Relaxed structures from a DFT study of interstitial Na at the antiphase boundary on (110) in GaP (F-43m); after sliding sideways from the ideal structure

They can include metastable forms, forms that only their symmetry keeps from distorting, and reference structures, such as a clean host or a free molecule. Many lattices were held, and may come from another functional. Learned potentials proposed many of the starting structures, and made any amorphous part.

A periodic cell with the fault and a point defect at one site (108 Ga, 1 Na and 108 P atoms, charge +1), relaxed in r2SCAN:
217
Lattice="0 10.9329 0 -11.5961 0 0 0 0 34.8195" pbc="T T T"
P -7.731 4.308 0.938
P -3.866 4.309 0.938
P -0.001 4.308 0.938
P -7.732 9.775 0.938
P -3.866 9.775 0.938
P -0.001 9.775 0.938
Ga -9.664 2.945 0.954
Ga -5.799 2.945 0.954
Ga -1.934 2.945 0.954
Ga -9.664 8.412 0.953
Ga -5.799 8.412 0.954
Ga -1.933 8.412 0.954
Ga -7.731 0.213 2.854
Ga -3.866 0.212 2.855
Ga -0.001 0.213 2.854
P -9.664 1.576 2.897
P -5.798 1.576 2.896
P -1.933 1.576 2.896
Ga -7.731 5.678 2.855
Ga -3.866 5.678 2.855
Ga -0.001 5.678 2.855
P -9.664 7.042 2.894
P -5.798 7.042 2.897
P -1.933 7.042 2.897
Ga -9.663 2.96 4.825
Ga -5.797 2.961 4.825
Ga -1.933 2.961 4.825
P -7.73 4.317 4.775
P -3.865 4.319 4.777
P 0 4.317 4.775
Ga -9.663 8.429 4.819
Ga -5.798 8.428 4.825
Ga -1.932 8.428 4.825
P -7.73 9.786 4.775
P -3.865 9.785 4.776
P 0 9.786 4.775
P -9.663 1.506 6.746
P -5.797 1.507 6.745
P -1.933 1.507 6.745
P -9.663 6.973 6.735
P -5.798 6.975 6.745
P -1.932 6.975 6.745
Ga -7.73 0.092 6.779
Ga -3.865 0.091 6.78
Ga 0 0.092 6.779
Ga -7.73 5.559 6.778
Ga -3.865 5.561 6.779
Ga 0 5.559 6.778
Ga -7.73 4.01 8.619
Ga -3.865 4.017 8.622
Ga 0 4.01 8.619
Ga -7.727 9.477 8.62
Ga -3.865 9.477 8.623
Ga -0.003 9.477 8.62
P -9.663 2.595 8.668
P -5.795 2.598 8.665
P -1.935 2.598 8.665
P -9.663 8.062 8.654
P -5.797 8.059 8.67
P -1.933 8.059 8.67
Ga -9.663 6.592 10.54
Ga -9.663 1.145 10.578
Ga -5.79 1.147 10.573
Ga -1.939 1.147 10.573
P -7.728 5.244 10.638
P -3.865 5.247 10.643
P -0.001 5.244 10.638
Ga -5.797 6.604 10.577
Ga -1.933 6.605 10.577
P -7.724 10.728 10.63
P -3.865 10.714 10.64
P -0.006 10.728 10.63
P -9.663 8.055 12.431
P -9.663 2.522 12.527
P -5.794 2.522 12.524
P -1.936 2.522 12.523
P -5.798 7.985 12.521
P -1.931 7.985 12.522
Ga -3.865 9.346 12.548
Ga -7.702 9.385 12.548
Ga -0.028 9.385 12.548
Ga -7.729 3.883 12.55
Ga -3.865 3.893 12.561
Ga -0.001 3.883 12.55
Ga -9.663 6.732 14.318
Ga -5.785 1.131 14.441
Ga -1.945 1.131 14.441
Ga -9.663 1.153 14.462
P -7.715 5.255 14.482
P -3.865 5.259 14.491
P -0.015 5.254 14.481
Ga -5.788 6.637 14.473
Ga -1.941 6.637 14.473
P -7.73 10.722 14.494
P -3.865 10.695 14.483
P 0 10.722 14.494
P -5.715 2.446 16.427
P -2.016 2.446 16.427
P -9.663 2.5 16.427
Ga -7.58 3.783 16.427
Ga -0.151 3.783 16.427
Ga -3.865 3.92 16.427
Na -9.663 5.265 16.429
P -9.663 8.012 16.427
P -5.797 7.987 16.427
P -1.932 7.987 16.427
Ga -7.717 9.368 16.427
Ga -3.865 9.353 16.426
Ga -0.013 9.368 16.427
Ga -5.785 1.131 18.413
Ga -1.945 1.131 18.413
Ga -9.663 1.153 18.391
P -7.715 5.255 18.373
P -3.865 5.259 18.362
P -0.015 5.255 18.373
Ga -5.788 6.637 18.381
Ga -1.942 6.637 18.381
P -7.73 10.722 18.36
P -3.865 10.695 18.37
P 0 10.722 18.36
Ga -9.663 6.733 18.537
P -9.663 2.522 20.326
P -5.794 2.522 20.33
P -1.937 2.522 20.33
Ga -7.729 3.882 20.303
Ga -3.865 3.892 20.292
Ga -0.002 3.882 20.303
P -5.799 7.985 20.332
P -1.932 7.985 20.332
Ga -3.865 9.346 20.305
Ga -7.702 9.385 20.306
Ga -0.028 9.385 20.306
P -9.663 8.056 20.424
P -7.729 5.244 22.215
P -3.866 5.247 22.21
P -0.002 5.244 22.215
P -7.725 10.728 22.223
P -3.866 10.714 22.213
P -0.007 10.728 22.223
Ga -9.664 1.145 22.275
Ga -5.791 1.147 22.281
Ga -1.94 1.148 22.281
Ga -9.664 6.592 22.314
Ga -5.798 6.604 22.276
Ga -1.934 6.604 22.276
P -9.664 2.595 24.185
P -5.796 2.598 24.188
P -1.936 2.598 24.188
Ga -7.731 4.01 24.234
Ga -3.866 4.017 24.231
Ga -0.001 4.01 24.234
P -9.664 8.061 24.199
P -5.798 8.059 24.183
P -1.934 8.059 24.183
Ga -7.728 9.477 24.233
Ga -3.866 9.477 24.23
Ga -0.004 9.477 24.233
Ga -7.731 0.092 26.074
Ga -3.866 0.091 26.073
Ga -0.002 0.092 26.074
P -9.665 1.506 26.107
P -5.798 1.507 26.108
P -1.935 1.507 26.108
Ga -7.732 5.559 26.075
Ga -3.866 5.561 26.073
Ga -0.001 5.559 26.075
P -9.665 6.973 26.118
P -5.8 6.975 26.108
P -1.933 6.975 26.108
Ga -9.665 2.961 28.027
Ga -5.799 2.961 28.028
Ga -1.935 2.961 28.028
Ga -9.665 8.43 28.034
Ga -5.799 8.429 28.028
Ga -1.934 8.429 28.028
P -7.732 4.318 28.078
P -3.867 4.319 28.076
P -0.002 4.318 28.078
P -7.732 9.786 28.078
P -3.867 9.785 28.077
P -0.001 9.786 28.078
Ga -7.732 0.213 29.999
Ga -3.867 0.212 29.999
Ga -0.002 0.213 29.999
P -9.665 1.576 29.956
P -5.799 1.576 29.957
P -1.934 1.576 29.957
Ga -7.732 5.678 29.999
Ga -3.867 5.679 29.998
Ga -0.001 5.678 29.999
P -9.665 7.042 29.959
P -5.799 7.043 29.956
P -1.934 7.043 29.956
Ga -9.665 2.946 31.899
Ga -5.799 2.946 31.899
Ga -1.934 2.946 31.899
P -7.732 4.308 31.915
P -3.867 4.309 31.915
P -0.002 4.309 31.915
Ga -9.665 8.412 31.9
Ga -5.799 8.412 31.899
Ga -1.934 8.412 31.899
P -7.732 9.775 31.915
P -3.867 9.775 31.915
P -0.001 9.775 31.915
Ga -7.731 0.212 33.836
Ga -3.866 0.212 33.836
Ga -0.001 0.212 33.836
P -9.664 1.577 33.836
P -5.799 1.577 33.836
P -1.934 1.577 33.836
Ga -7.731 5.679 33.836
Ga -3.866 5.679 33.836
Ga -0.001 5.679 33.836
P -9.664 7.043 33.836
P -5.799 7.044 33.836
P -1.934 7.044 33.836

A periodic cell with the fault and a point defect at one site (108 Ga, 1 Na and 108 P atoms, charge +1), relaxed in r2SCAN:
217
Lattice="0 10.9329 0 -11.5961 0 0 0 0 34.8195" pbc="T T T"
P 0 4.37 0.845
Ga -9.599 2.935 0.878
Ga -5.798 2.928 0.942
Ga -1.997 2.935 0.878
P -7.71 4.321 0.927
P -3.886 4.321 0.928
Ga -9.653 8.401 0.938
Ga -5.798 8.379 0.936
Ga -1.942 8.4 0.938
P -7.718 9.758 0.918
P -3.877 9.758 0.917
P 0 9.751 0.914
Ga -7.659 0.137 2.863
Ga -3.937 0.137 2.863
Ga 0 0.109 2.865
P -9.577 1.505 2.904
P -2.02 1.505 2.904
P -5.798 1.579 2.905
Na 0 2.937 2.869
Ga -7.727 5.669 2.864
Ga -3.869 5.669 2.865
Ga 0 5.759 2.863
P -5.798 7.038 2.904
P -9.643 7.061 2.904
P -1.953 7.061 2.904
P -7.712 4.332 4.801
P -3.884 4.332 4.801
P -7.718 9.77 4.812
P -3.878 9.769 4.812
P 0 9.764 4.817
Ga -5.798 2.948 4.861
Ga -9.607 2.957 4.915
Ga -1.99 2.957 4.915
P 0 4.389 4.883
Ga -9.654 8.418 4.864
Ga -5.798 8.396 4.866
Ga -1.942 8.418 4.864
Ga -7.719 0.081 6.825
Ga -3.878 0.081 6.825
Ga 0 0.085 6.824
P -9.658 1.496 6.794
P -5.798 1.509 6.778
P -1.939 1.496 6.794
Ga -7.728 5.552 6.832
Ga -3.869 5.552 6.832
P -9.653 6.983 6.789
P -5.799 6.967 6.788
P -1.944 6.983 6.789
Ga 0 5.604 6.906
P -9.662 2.591 8.712
P -5.799 2.593 8.704
P -1.935 2.591 8.712
Ga -7.73 4.008 8.674
Ga -3.867 4.008 8.674
Ga -0.001 4.001 8.695
P -9.659 8.07 8.711
P -5.799 8.06 8.708
P -1.938 8.07 8.711
Ga -7.726 9.48 8.677
Ga -3.871 9.48 8.677
Ga 0 9.48 8.675
Ga -9.664 1.141 10.637
Ga -5.799 1.145 10.632
Ga -1.934 1.14 10.637
Ga -9.662 6.61 10.632
Ga -5.799 6.609 10.631
Ga -1.935 6.61 10.632
P -7.731 5.251 10.675
P -3.866 5.251 10.675
P -0.001 5.253 10.687
P -7.73 10.72 10.678
P -3.868 10.72 10.678
P -0.001 10.718 10.678
P -9.664 2.53 12.559
P -5.799 2.531 12.556
P -1.934 2.529 12.559
Ga -7.731 3.894 12.601
Ga -3.866 3.894 12.601
Ga -0.001 3.892 12.609
P -9.663 7.995 12.557
P -5.799 7.995 12.556
P -1.934 7.995 12.557
Ga -7.73 9.359 12.601
Ga -3.867 9.359 12.601
Ga -0.001 9.358 12.601
Ga -9.663 1.159 14.503
Ga -5.798 1.16 14.501
Ga -1.933 1.159 14.503
P -7.731 5.263 14.514
P -3.866 5.263 14.515
P 0 5.264 14.519
Ga -9.663 6.626 14.503
Ga -5.798 6.626 14.502
Ga -1.933 6.627 14.503
P -7.731 10.73 14.514
P -3.866 10.729 14.514
P 0 10.729 14.514
P -9.663 2.528 16.436
P -5.798 2.528 16.435
P -1.933 2.528 16.436
Ga -7.731 3.893 16.438
Ga -3.865 3.893 16.438
Ga 0 3.893 16.441
P -9.663 7.996 16.436
P -5.798 7.995 16.435
P -1.933 7.995 16.436
Ga -7.73 9.36 16.439
Ga -3.866 9.36 16.439
Ga 0 9.36 16.439
Ga -9.663 1.16 18.375
Ga -5.798 1.161 18.375
Ga -1.933 1.16 18.376
P -7.731 5.264 18.356
P -3.865 5.264 18.356
P 0 5.264 18.357
Ga -9.663 6.627 18.375
Ga -5.798 6.627 18.375
Ga -1.933 6.627 18.375
P -7.731 10.73 18.356
P -3.866 10.73 18.356
P 0 10.73 18.356
P -9.663 2.529 20.315
P -5.798 2.53 20.315
P -1.933 2.529 20.315
Ga -7.731 3.893 20.274
Ga -3.865 3.893 20.275
Ga 0 3.893 20.274
P -9.663 7.996 20.315
P -5.798 7.996 20.315
P -1.933 7.996 20.315
Ga -7.73 9.359 20.274
Ga -3.866 9.359 20.275
Ga 0 9.359 20.275
Ga -9.663 1.143 22.245
Ga -5.798 1.143 22.245
Ga -1.933 1.143 22.245
P -7.731 5.253 22.192
P -3.865 5.253 22.193
P 0 5.253 22.191
Ga -9.663 6.61 22.245
Ga -5.798 6.609 22.245
Ga -1.933 6.61 22.245
P -7.73 10.72 22.192
P -3.865 10.72 22.192
P 0 10.719 22.193
P -9.663 2.597 24.16
P -5.798 2.598 24.162
P -1.932 2.597 24.16
Ga -7.731 4.013 24.198
Ga -3.865 4.013 24.198
Ga 0 4.013 24.196
P -9.663 8.065 24.161
P -5.798 8.064 24.161
P -1.933 8.065 24.161
Ga -7.73 9.479 24.198
Ga -3.866 9.479 24.198
Ga 0 9.479 24.198
Ga -7.73 0.093 26.039
Ga -3.866 0.093 26.039
Ga 0 0.092 26.04
Ga -7.731 5.56 26.039
Ga -3.865 5.56 26.039
Ga 0 5.561 26.034
P -9.663 1.508 26.081
P -5.798 1.509 26.083
P -1.933 1.508 26.081
P -9.663 6.976 26.082
P -5.798 6.975 26.083
P -1.933 6.976 26.082
Ga -9.663 2.963 27.988
Ga -5.798 2.964 27.991
Ga -1.932 2.963 27.988
P 0.001 4.32 28.044
Ga -9.662 8.429 27.991
Ga -5.798 8.428 27.992
Ga -1.933 8.429 27.991
P -7.731 4.32 28.051
P -3.864 4.32 28.051
P -7.73 9.786 28.052
P -3.866 9.786 28.052
P 0 9.785 28.052
P -9.663 1.575 29.925
P -5.798 1.579 29.93
P -1.932 1.575 29.925
P -9.662 7.045 29.932
P -5.798 7.041 29.93
P -1.933 7.044 29.932
Ga -7.728 0.214 29.963
Ga -3.867 0.214 29.963
Ga 0 0.211 29.965
Ga -7.731 5.678 29.965
Ga -3.865 5.678 29.965
Ga 0 5.681 29.953
Ga -9.659 2.942 31.855
Ga -5.798 2.94 31.868
Ga -1.936 2.943 31.855
P -7.73 4.305 31.89
P -3.866 4.305 31.89
P 0 4.304 31.874
Ga -9.657 8.418 31.862
Ga -5.798 8.407 31.864
Ga -1.938 8.418 31.862
P -7.725 9.776 31.888
P -3.871 9.776 31.888
P 0 9.775 31.894
Ga 0 5.729 33.735
Ga -7.718 0.198 33.81
Ga -3.877 0.198 33.81
Ga 0 0.202 33.814
P -9.656 1.56 33.796
P -5.798 1.577 33.819
P -1.939 1.56 33.796
Ga -7.725 5.672 33.802
Ga -3.871 5.672 33.802
P -5.798 7.038 33.809
P -9.648 7.053 33.81
P -1.947 7.053 33.81

A periodic cell with the fault and a point defect at one site (108 Ga, 1 Na and 108 P atoms, charge +1), relaxed in r2SCAN:
217
Lattice="0 10.9329 0 -11.5961 0 0 0 0 34.8195" pbc="T T T"
P -7.731 4.308 0.95
P -3.865 4.308 0.949
P 0 4.308 0.95
P -3.865 9.775 0.949
Ga -9.663 2.946 0.973
Ga -5.798 2.945 0.97
Ga -1.932 2.945 0.97
Ga -9.663 8.411 0.97
Ga -5.797 8.411 0.971
Ga -1.933 8.411 0.97
P -7.73 9.774 0.95
P 0 9.773 0.95
Ga -7.73 0.212 2.87
Ga -3.865 0.212 2.869
Ga 0 0.212 2.87
P -9.663 1.576 2.909
P -5.798 1.576 2.908
P -1.932 1.576 2.908
Ga -7.73 5.679 2.87
Ga -3.865 5.678 2.869
Ga 0 5.679 2.87
P -9.663 7.042 2.908
P -5.797 7.042 2.908
P -1.933 7.042 2.908
Ga -9.663 2.961 4.84
Ga -5.798 2.961 4.84
Ga -1.932 2.961 4.84
P -7.73 4.318 4.786
P -3.865 4.318 4.786
P 0 4.318 4.786
Ga -9.663 8.428 4.841
Ga -5.797 8.428 4.841
Ga -1.933 8.428 4.84
P -7.73 9.784 4.786
P -3.865 9.785 4.786
P 0 9.784 4.786
Ga -7.73 0.091 6.793
Ga -3.865 0.091 6.793
Ga 0 0.091 6.793
P -9.663 1.506 6.753
P -5.798 1.506 6.755
P -1.932 1.506 6.755
Ga -7.73 5.558 6.793
Ga -3.865 5.557 6.794
Ga 0 5.558 6.793
P -9.663 6.972 6.755
P -5.797 6.973 6.755
P -1.933 6.972 6.754
Ga -7.731 4.009 8.633
Ga -3.865 4.009 8.634
Ga 0 4.009 8.633
Ga -7.73 9.475 8.633
Ga -3.865 9.476 8.633
Ga 0 9.475 8.633
P -9.663 2.594 8.675
P -5.798 2.594 8.677
P -1.932 2.594 8.677
P -9.663 8.06 8.676
P -5.798 8.06 8.676
P -1.933 8.06 8.676
Ga -9.663 1.137 10.581
Ga -5.798 1.138 10.586
Ga -1.932 1.138 10.586
P -7.731 5.249 10.643
P -3.865 5.248 10.646
P 0 5.249 10.643
Ga -9.663 6.606 10.587
Ga -5.797 6.605 10.586
Ga -1.933 6.605 10.586
P -7.73 10.714 10.644
P -3.865 10.715 10.644
P 0 10.714 10.644
P -9.664 2.525 12.515
P -5.799 2.524 12.523
P -1.932 2.523 12.523
P -9.664 7.992 12.524
P -5.797 7.991 12.524
P -1.934 7.991 12.523
Ga -7.73 3.889 12.555
Ga -3.865 3.886 12.558
Ga 0 3.888 12.555
Ga -7.73 9.355 12.558
Ga -3.866 9.356 12.558
Ga -0.001 9.355 12.558
Ga -9.664 1.154 14.443
Ga -5.798 1.157 14.459
Ga -1.933 1.157 14.459
P -7.731 5.261 14.478
P -3.866 5.256 14.482
P 0 5.261 14.478
Ga -9.664 6.624 14.459
Ga -5.795 6.621 14.457
Ga -1.936 6.621 14.457
P -7.73 10.725 14.483
P -3.866 10.728 14.483
P -0.001 10.725 14.483
P -9.664 2.529 16.384
P -5.798 2.527 16.405
P -1.934 2.527 16.405
Ga -7.727 3.892 16.39
Ga -3.866 3.893 16.401
Ga -0.005 3.892 16.39
P -9.664 7.991 16.408
P -5.792 7.988 16.403
P -1.94 7.988 16.403
Ga -7.724 9.348 16.394
Ga -0.008 9.348 16.394
Ga -3.866 9.361 16.398
Ga -9.664 1.1 18.256
Ga -5.794 1.163 18.335
Ga -1.938 1.163 18.335
P -7.726 5.273 18.314
P -3.866 5.257 18.335
P -0.007 5.273 18.314
Ga -9.664 6.629 18.343
Ga -5.787 6.632 18.341
Ga -1.945 6.633 18.341
P -7.715 10.714 18.324
P -3.866 10.732 18.326
P -0.016 10.714 18.324
P -9.664 2.454 20.205
Ga -7.676 3.898 20.204
Ga -0.056 3.898 20.203
Ga -7.721 9.359 20.25
Ga -3.866 9.384 20.25
Ga -0.011 9.359 20.25
P -5.782 2.514 20.301
P -1.95 2.514 20.301
Ga -3.866 3.903 20.257
P -9.664 8.009 20.286
P -5.785 8.002 20.291
P -1.947 8.002 20.29
Ga -9.664 1.04 22.242
Ga -5.793 1.145 22.248
Ga -1.939 1.146 22.248
Na -9.665 3.859 22.242
P -3.866 5.241 22.199
P -7.651 5.316 22.193
P -0.081 5.316 22.193
Ga -9.664 6.703 22.25
P -7.707 10.689 22.194
P -3.866 10.715 22.194
P -0.025 10.689 22.194
Ga -5.729 6.675 22.252
Ga -2.004 6.675 22.252
P -5.781 2.579 24.181
P -1.952 2.579 24.181
Ga -3.866 4.02 24.228
P -9.664 8.086 24.194
P -5.788 8.077 24.191
P -1.945 8.077 24.191
Ga -7.721 9.488 24.23
Ga -3.866 9.508 24.229
Ga -0.012 9.488 24.23
P -9.664 2.51 24.295
Ga -7.668 4.02 24.276
Ga -0.065 4.02 24.277
Ga -7.71 0.074 26.095
Ga -3.866 0.097 26.086
Ga -0.023 0.074 26.094
P -5.796 1.512 26.118
P -1.937 1.512 26.118
Ga -7.725 5.577 26.099
Ga -3.866 5.556 26.077
Ga -0.008 5.577 26.099
P -9.664 6.978 26.106
P -5.79 6.983 26.112
P -1.943 6.983 26.112
P -9.664 1.457 26.197
Ga -5.797 2.964 28.042
Ga -1.935 2.964 28.042
Ga -9.664 8.423 28.042
Ga -5.791 8.422 28.047
Ga -1.941 8.422 28.047
Ga -9.664 2.968 28.075
P -7.731 4.322 28.092
P -3.866 4.322 28.084
P -0.001 4.322 28.092
P -7.725 9.772 28.095
P -3.866 9.787 28.087
P -0.007 9.773 28.094
Ga -7.729 0.208 30.014
Ga -3.866 0.212 30.011
Ga -0.004 0.208 30.014
P -9.664 1.571 29.983
P -5.799 1.576 29.965
P -1.933 1.576 29.965
Ga -7.731 5.679 30.019
Ga -3.866 5.673 30.015
Ga -0.001 5.679 30.019
P -9.664 7.041 29.968
P -5.796 7.038 29.97
P -1.936 7.038 29.97
Ga -9.664 2.943 31.926
Ga -5.799 2.942 31.915
Ga -1.933 2.942 31.915
P -7.731 4.306 31.929
P -3.866 4.304 31.927
P -0.001 4.306 31.929
Ga -9.664 8.411 31.915
Ga -5.797 8.41 31.916
Ga -1.935 8.41 31.916
P -7.73 9.773 31.927
P -3.866 9.775 31.925
P -0.002 9.773 31.927
P -5.798 1.575 33.848
P -1.933 1.575 33.848
P -9.664 7.043 33.848
P -5.798 7.043 33.848
P -1.934 7.043 33.848
Ga -7.73 0.21 33.853
Ga -3.866 0.211 33.851
Ga -0.001 0.21 33.853
P -9.664 1.574 33.855
Ga -7.731 5.678 33.852
Ga -3.866 5.677 33.851
Ga 0 5.678 33.852

A periodic cell with the fault and a point defect at one site (108 Ga, 1 Na and 108 P atoms, charge +1), relaxed in r2SCAN:
217
Lattice="0 10.9329 0 -11.5961 0 0 0 0 34.8195" pbc="T T T"
P -7.73 4.313 0.947
P -3.865 4.313 0.947
P 0.001 4.312 0.949
P -7.73 9.78 0.947
P -3.865 9.78 0.947
P 0.001 9.779 0.947
Ga -9.663 2.95 0.969
Ga -5.797 2.95 0.968
Ga -1.932 2.95 0.969
Ga -9.662 8.417 0.969
Ga -5.797 8.416 0.969
Ga -1.932 8.417 0.969
Ga -7.73 0.216 2.868
Ga -3.865 0.216 2.868
Ga 0.001 0.216 2.868
P -9.662 1.58 2.907
P -5.797 1.581 2.906
P -1.932 1.58 2.907
Ga -7.73 5.683 2.868
Ga -3.864 5.683 2.868
Ga 0.001 5.683 2.869
P -9.663 7.047 2.906
P -5.797 7.046 2.907
P -1.932 7.047 2.906
Ga -9.662 2.965 4.84
Ga -5.797 2.965 4.84
Ga -1.932 2.965 4.84
P -11.595 4.322 4.785
P -7.73 4.322 4.785
P -3.864 4.322 4.785
Ga -9.662 8.431 4.84
Ga -5.797 8.431 4.84
Ga -1.932 8.432 4.84
P -11.595 9.788 4.785
P -7.729 9.788 4.785
P -3.864 9.788 4.785
Ga -11.595 0.094 6.793
Ga -7.729 0.094 6.793
Ga -3.864 0.094 6.793
P -9.662 1.509 6.754
P -5.797 1.51 6.755
P -1.932 1.509 6.754
Ga -11.595 5.561 6.792
Ga -7.73 5.56 6.794
Ga -3.864 5.56 6.794
P -9.662 6.976 6.754
P -5.797 6.976 6.754
P -1.931 6.976 6.754
Ga -11.594 4.012 8.631
Ga -7.729 4.012 8.634
Ga -3.863 4.012 8.634
Ga -11.594 9.479 8.634
Ga -7.728 9.479 8.634
Ga -3.864 9.479 8.634
P -9.662 2.596 8.677
P -5.796 2.597 8.677
P -1.931 2.596 8.677
P -9.661 8.064 8.676
P -5.796 8.063 8.677
P -1.931 8.064 8.676
Ga -9.66 1.141 10.587
Ga -5.795 1.143 10.588
Ga -1.93 1.141 10.587
P -11.593 5.253 10.64
P -7.728 5.251 10.646
P -3.862 5.252 10.646
Ga -9.66 6.609 10.586
Ga -5.795 6.608 10.587
Ga -1.93 6.609 10.586
P -11.593 10.717 10.646
P -7.727 10.718 10.645
P -3.863 10.718 10.645
P -9.659 2.527 12.524
P -5.793 2.53 12.525
P -1.928 2.528 12.525
Ga -11.591 3.891 12.55
P -9.658 7.994 12.525
P -5.793 7.993 12.526
P -1.929 7.995 12.525
Ga -7.726 3.893 12.56
Ga -3.86 3.893 12.56
Ga -11.591 9.358 12.561
Ga -7.725 9.358 12.56
Ga -3.862 9.359 12.56
Ga -9.657 1.157 14.459
Ga -5.792 1.164 14.461
Ga -1.927 1.157 14.458
P -11.59 5.266 14.471
P -7.724 5.261 14.487
P -3.86 5.261 14.487
Ga -9.654 6.627 14.46
Ga -5.792 6.626 14.462
Ga -1.93 6.627 14.46
P -11.59 10.728 14.486
P -7.722 10.731 14.483
P -3.862 10.732 14.483
P -9.655 2.522 16.408
P -5.791 2.525 16.413
P -1.927 2.522 16.408
Ga -11.589 3.88 16.367
Ga -7.724 3.891 16.402
Ga -3.858 3.891 16.402
P -9.65 8.004 16.402
P -5.791 7.992 16.41
P -1.931 8.005 16.401
Ga -11.589 9.364 16.404
Ga -7.717 9.366 16.399
Ga -3.864 9.366 16.398
Ga -9.655 1.155 18.341
Ga -5.79 1.162 18.349
Ga -1.926 1.154 18.34
P -11.588 5.319 18.25
P -7.724 5.254 18.334
P -3.856 5.254 18.333
Ga -5.79 6.612 18.335
Ga -9.629 6.651 18.336
Ga -1.951 6.651 18.336
P -11.588 10.726 18.339
P -7.72 10.727 18.336
P -3.861 10.726 18.335
Ga -11.589 3.999 20.128
Ga -7.709 9.329 20.227
Ga -3.871 9.329 20.226
P -9.643 2.524 20.296
P -5.791 2.527 20.303
P -1.939 2.523 20.295
Ga -7.715 3.905 20.264
Ga -3.867 3.905 20.263
P -9.654 7.989 20.303
P -5.79 7.958 20.292
P -1.925 7.989 20.303
Ga -11.588 9.354 20.252
Ga -9.504 1.029 22.246
Ga -2.079 1.028 22.245
Ga -5.79 1.17 22.248
P -7.723 5.245 22.198
P -3.858 5.246 22.198
P -11.589 5.278 22.193
P -7.637 10.633 22.192
P -3.945 10.632 22.192
P -11.589 10.693 22.195
Na -11.593 2.531 22.273
Ga -9.639 6.623 22.25
Ga -5.791 6.605 22.252
Ga -1.942 6.623 22.25
P -9.632 2.589 24.198
P -5.791 2.596 24.178
P -1.952 2.588 24.197
Ga -7.712 4.027 24.222
Ga -3.871 4.027 24.221
P -5.792 8.036 24.192
P -9.657 8.062 24.179
P -1.926 8.062 24.179
Ga -11.59 9.48 24.23
Ga -7.711 9.46 24.249
Ga -3.871 9.459 24.249
Ga -11.591 4.125 24.346
Ga -11.591 0.091 26.076
Ga -7.721 0.093 26.078
Ga -3.865 0.093 26.078
P -9.657 1.506 26.12
P -5.793 1.513 26.104
P -1.93 1.506 26.12
Ga -7.723 5.554 26.081
Ga -3.863 5.553 26.081
P -9.638 6.999 26.117
P -5.793 6.967 26.121
P -1.948 6.999 26.117
Ga -11.591 5.645 26.176
Ga -9.655 2.962 28.044
Ga -5.795 2.962 28.035
Ga -1.935 2.962 28.044
Ga -9.654 8.444 28.047
Ga -5.795 8.428 28.04
Ga -1.935 8.444 28.047
P -11.593 4.317 28.106
P -7.727 4.321 28.085
P -3.863 4.321 28.085
P -11.593 9.792 28.083
P -7.721 9.795 28.085
P -3.869 9.794 28.086
Ga -7.727 0.219 30.011
Ga -3.867 0.218 30.012
Ga 0.001 0.216 30.011
P -9.662 1.58 29.968
P -5.797 1.584 29.964
P -1.932 1.579 29.968
Ga -11.595 5.686 30.025
Ga -7.729 5.682 30.01
Ga -3.865 5.682 30.01
P -9.661 7.048 29.964
P -5.797 7.045 29.966
P -1.933 7.048 29.964
Ga -9.663 2.949 31.915
Ga -1.933 2.95 31.915
Ga -5.798 2.951 31.913
P -7.732 4.314 31.924
P -3.865 4.313 31.924
P 0 4.312 31.931
Ga -9.663 8.416 31.914
Ga -5.798 8.415 31.913
Ga -1.934 8.416 31.913
P -7.73 9.78 31.923
P -3.866 9.78 31.923
P 0 9.779 31.923
Ga -7.73 0.216 33.849
Ga -3.866 0.216 33.849
Ga 0 0.216 33.849
P -9.663 1.581 33.847
P -5.798 1.582 33.845
P -1.933 1.581 33.847
Ga -7.731 5.683 33.85
Ga -3.865 5.683 33.85
P -9.663 7.049 33.846
P -5.798 7.048 33.846
P -1.933 7.049 33.846
Ga 0 5.684 33.854
